Relaxed structures: P21/c Mg3P2O8(011) on F-43m BN(110)

1 cell of Mg3P2O8(011) on 6 of BN(110), with [100] along [1-10]; the film is strained by +2.1% and −3.5% in the plane and +0.2% along its normal. The learned potential PET-MAD placed the film on the substrate, for up to three pairs of terminations. DFT then relaxed up to 6 Å on each side of the interface, with the rest of the substrate held and the rest of the film rigid, and the same atoms of each slab alone.

The interface (66 B, 24 Mg, 66 N, 64 O and 16 P atoms), relaxed in r2SCAN+rVV10:
236
Lattice="5.1061 0 0 0 10.8317 0 0 0 50.4" pbc="T T F"
N 1.276 2.765 6.519
N 3.829 2.765 6.519
N 1.276 6.375 6.519
N 3.829 6.375 6.519
N 1.276 9.986 6.519
N 3.829 9.986 6.519
B 2.553 3.421 6.738
B 5.106 3.421 6.738
B 2.553 7.031 6.738
B 5.106 7.031 6.738
B 2.553 10.642 6.738
B 5.106 10.642 6.738
B 1.276 1.801 7.742
B 3.829 1.801 7.742
B 1.276 5.412 7.742
B 3.829 5.412 7.742
B 1.276 9.022 7.742
B 3.829 9.022 7.742
N 0 0.923 7.76
N 2.553 0.923 7.76
N 0 4.534 7.76
N 2.553 4.534 7.76
N 0 8.144 7.76
N 2.553 8.144 7.76
N 1.276 2.706 9.067
N 3.829 2.706 9.067
B 0 3.607 9.083
B 2.553 3.607 9.083
N 1.276 6.317 9.067
N 3.829 6.317 9.067
B 0 7.217 9.083
B 2.553 7.217 9.083
N 1.276 9.928 9.067
N 3.829 9.928 9.067
B 0 10.828 9.083
B 2.553 10.828 9.083
N 0 0.903 10.335
N 2.553 0.903 10.335
B 1.276 1.805 10.335
B 3.83 1.805 10.335
N 0 4.513 10.335
N 2.553 4.513 10.335
B 1.276 5.416 10.335
B 3.83 5.416 10.335
N 0 8.124 10.335
N 2.553 8.124 10.335
B 1.276 9.026 10.335
B 3.83 9.026 10.335
B 0 0 11.611
B 2.553 0 11.611
N 1.276 2.708 11.611
N 3.83 2.708 11.611
B 0 3.611 11.611
B 2.553 3.611 11.611
N 1.276 6.319 11.611
N 3.83 6.319 11.611
B 0 7.221 11.611
B 2.553 7.221 11.611
N 1.276 9.929 11.611
N 3.83 9.929 11.611
N 0 0.903 12.888
N 2.553 0.903 12.888
B 1.276 1.805 12.888
B 3.83 1.805 12.888
N 0 4.513 12.888
N 2.553 4.513 12.888
B 1.276 5.416 12.888
B 3.83 5.416 12.888
N 0 8.124 12.888
N 2.553 8.124 12.888
B 1.276 9.026 12.888
B 3.83 9.026 12.888
B 0 0 14.165
B 2.553 0 14.165
N 1.276 2.708 14.165
N 3.83 2.708 14.165
B 0 3.611 14.165
B 2.553 3.611 14.165
N 1.276 6.319 14.165
N 3.83 6.319 14.165
B 0 7.221 14.165
B 2.553 7.221 14.165
N 1.276 9.929 14.165
N 3.83 9.929 14.165
N 0 0.903 15.441
N 2.553 0.903 15.441
B 1.276 1.805 15.441
B 3.83 1.805 15.441
N 0 4.513 15.441
N 2.553 4.513 15.441
B 1.276 5.416 15.441
B 3.83 5.416 15.441
N 0 8.124 15.441
N 2.553 8.124 15.441
B 1.276 9.026 15.441
B 3.83 9.026 15.441
N 1.284 2.701 16.728
N 3.833 2.701 16.721
B 0.004 3.592 16.697
B 2.56 3.596 16.696
N 1.279 6.31 16.707
N 3.834 6.306 16.708
B 0.002 7.212 16.694
B 2.556 7.211 16.696
N 1.277 9.925 16.711
N 3.834 9.928 16.704
B 0.003 10.83 16.729
B 2.555 10.811 16.701
N 0.003 0.913 18.031
N 2.552 0.905 18.046
B 1.272 1.767 18.033
N 0.011 4.53 18.017
N 2.559 4.541 18.013
B 1.282 5.418 18.035
B 3.839 5.417 18.037
N 0.002 8.126 17.993
N 2.557 8.119 17.987
B 1.277 9.012 18.033
B 3.835 9.014 18.025
B 3.838 1.771 18.052
B 2.568 3.468 19.04
B 0.005 7.049 19.027
B 2.557 7.052 19.034
B 5.099 3.451 19.056
B 2.552 10.559 19.052
N 1.282 9.911 19.247
N 3.821 9.918 19.218
N 1.291 2.79 19.323
N 3.824 2.795 19.28
N 1.28 6.382 19.27
N 3.835 6.382 19.269
B 5.099 10.71 19.293
O 5.1 0.678 20.577
Mg 1.544 1.816 21.289
P 4.444 0.165 21.928
O 4.408 9.506 21.965
O 3.004 0.679 22.055
O 1.884 3.376 22.351
Mg 0.037 7.994 22.651
O 0.309 0.813 22.933
O 1.787 8.804 23.325
O 1.111 6.483 23.427
O 3.603 7 23.376
Mg 2.007 0.033 23.888
P 1.925 3.35 23.862
P 2.228 7.448 23.899
Mg 4.627 5.424 24.142
O 0.525 3.707 24.414
O 2.992 4.323 24.429
O 2.392 1.989 24.468
O 3.634 10.195 25.059
Mg 4.111 2.745 25.253
O 2.273 7.496 25.437
O 0.994 10.156 25.657
O 4.777 5.924 26.055
P 4.701 10.575 26.105
O 4.729 1.26 26.338
Mg 2.498 9.211 26.492
Mg 1.389 6.523 26.902
O 4.283 3.646 27.081
P 4.282 5.162 27.309
O 4.227 9.867 27.402
O 2.866 5.544 27.72
O 1.654 8.191 27.947
Mg 4.902 2.145 28.117
O 0.211 5.564 28.372
O 1.505 2.972 28.884
O 0.927 0.622 28.995
O 3.387 1.272 29.025
P 1.978 1.632 29.485
Mg 1.811 4.944 29.483
P 1.652 8.257 29.478
Mg 4.367 10.362 29.481
O 0.242 8.618 29.938
O 2.704 9.268 29.967
O 2.125 6.917 30.078
O 3.412 4.326 30.595
Mg 3.832 7.746 30.844
O 1.972 1.699 31.017
O 0.757 4.34 31.242
O 4.505 0.026 31.562
P 4.45 4.729 31.654
O 4.458 6.247 31.878
Mg 2.236 3.368 32.062
Mg 1.106 0.678 32.436
O 4 8.633 32.615
P 3.999 10.149 32.843
O 3.944 4.022 32.937
O 2.583 10.531 33.254
O 1.371 2.346 33.481
Mg 4.619 7.132 33.652
O 5.034 10.551 33.907
O 1.222 7.959 34.418
O 0.644 5.609 34.53
O 3.104 6.259 34.559
P 1.369 2.413 35.012
Mg 4.084 4.517 35.015
P 1.695 6.619 35.02
Mg 1.528 9.93 35.017
O 5.065 2.773 35.472
O 2.421 3.423 35.501
O 1.842 1.072 35.612
O 3.129 9.313 36.129
Mg 3.549 1.901 36.378
O 1.689 6.686 36.551
O 0.474 9.326 36.776
O 4.222 5.013 37.096
P 4.167 9.716 37.189
O 4.175 0.402 37.412
Mg 1.953 8.355 37.596
Mg 0.804 5.689 37.999
O 3.745 2.785 38.166
P 3.708 4.304 38.38
O 3.672 8.959 38.445
O 2.278 4.67 38.764
O 1.099 7.384 39.064
Mg 4.34 1.275 39.245
O 4.726 4.745 39.455
O 0.955 2.022 40.004
O 2.835 0.312 40.126
O 0.37 10.514 40.087
Mg 3.847 9.401 40.383
P 1.422 0.678 40.647
Mg 1.244 4.013 40.575
P 1.167 7.385 40.605
O 1.579 6.001 41.122
O 4.892 7.798 41.141
O 2.311 8.293 41.099
O 2.922 3.442 41.563
Mg 3.406 6.634 41.764
O 1.44 0.71 42.16
O 0.246 3.457 42.346
P 3.897 3.825 42.737
Mg 1.751 2.405 42.989
O 3.86 5.327 43
O 3.379 2.98 43.904

The strained slab of P21/c Mg3P2O8(011) alone (24 Mg, 64 O and 16 P atoms), relaxed in r2SCAN+rVV10:
104
Lattice="5.1061 0 0 0 10.8317 0 0 0 38.4" pbc="T T F"
O 5.068 1.081 7.543
Mg 1.597 1.659 8.445
O 4.593 9.574 8.452
P 4.553 0.242 8.716
O 3.097 0.606 9.104
O 1.918 3.349 9.29
Mg 5.055 8.258 9.676
O 0.417 0.63 9.89
O 1.046 6.599 10.342
O 3.569 7.098 10.307
O 1.776 8.895 10.319
P 1.933 3.384 10.802
P 2.186 7.511 10.841
Mg 2.101 0.05 10.874
Mg 4.613 5.498 11.065
O 0.523 3.757 11.322
O 2.394 2.04 11.449
O 2.989 4.377 11.355
O 3.73 10.141 11.991
Mg 4.125 2.788 12.199
O 2.247 7.51 12.381
O 1.072 10.219 12.68
O 4.783 5.942 13.003
P 4.748 10.588 13.066
O 4.711 1.276 13.277
Mg 2.546 9.206 13.451
Mg 1.399 6.54 13.853
O 4.293 3.663 14.032
P 4.292 5.179 14.261
O 4.237 9.884 14.354
O 2.876 5.561 14.671
O 1.665 8.208 14.898
Mg 4.913 2.162 15.069
O 0.222 5.581 15.323
O 1.515 2.989 15.835
O 0.937 0.639 15.947
O 3.398 1.289 15.976
P 1.988 1.649 16.436
Mg 1.822 4.96 16.434
P 1.662 8.274 16.429
Mg 4.377 10.379 16.432
O 0.252 8.635 16.889
O 2.714 9.285 16.918
O 2.135 6.934 17.029
O 3.422 4.343 17.546
Mg 3.842 7.763 17.795
O 1.982 1.716 17.968
O 0.767 4.357 18.193
O 4.516 0.043 18.513
P 4.46 4.746 18.606
O 4.468 6.263 18.829
Mg 2.247 3.385 19.013
Mg 1.116 0.695 19.387
O 4.01 8.65 19.567
P 4.01 10.166 19.795
O 3.954 4.039 19.888
O 2.594 10.548 20.205
O 1.382 2.363 20.432
Mg 4.63 7.149 20.603
O 5.045 10.568 20.858
O 1.232 7.976 21.369
O 0.654 5.626 21.481
O 3.115 6.276 21.51
P 1.38 2.43 21.964
Mg 4.094 4.534 21.967
P 1.705 6.636 21.971
Mg 1.539 9.947 21.968
O 5.076 2.79 22.424
O 2.431 3.44 22.452
O 1.852 1.089 22.563
O 3.14 9.33 23.08
Mg 3.559 1.918 23.329
O 1.699 6.703 23.502
O 0.484 9.344 23.727
O 4.233 5.03 24.047
P 4.177 9.733 24.14
O 4.185 0.419 24.364
Mg 1.964 8.372 24.547
Mg 0.815 5.707 24.95
O 3.755 2.802 25.117
P 3.718 4.321 25.331
O 3.683 8.976 25.396
O 2.289 4.687 25.716
O 1.11 7.401 26.016
Mg 4.351 1.292 26.196
O 4.737 4.762 26.406
O 0.965 2.039 26.956
O 0.381 10.531 27.039
O 2.846 0.329 27.077
Mg 3.857 9.418 27.335
Mg 1.254 4.03 27.526
P 1.433 0.695 27.598
P 1.178 7.402 27.556
O 1.59 6.018 28.073
O 4.903 7.815 28.092
O 2.322 8.31 28.05
O 2.933 3.459 28.515
Mg 3.416 6.651 28.715
O 1.45 0.727 29.112
O 0.257 3.474 29.297
P 3.907 3.842 29.688
Mg 1.762 2.422 29.941
O 3.87 5.344 29.951
O 3.389 2.997 30.855
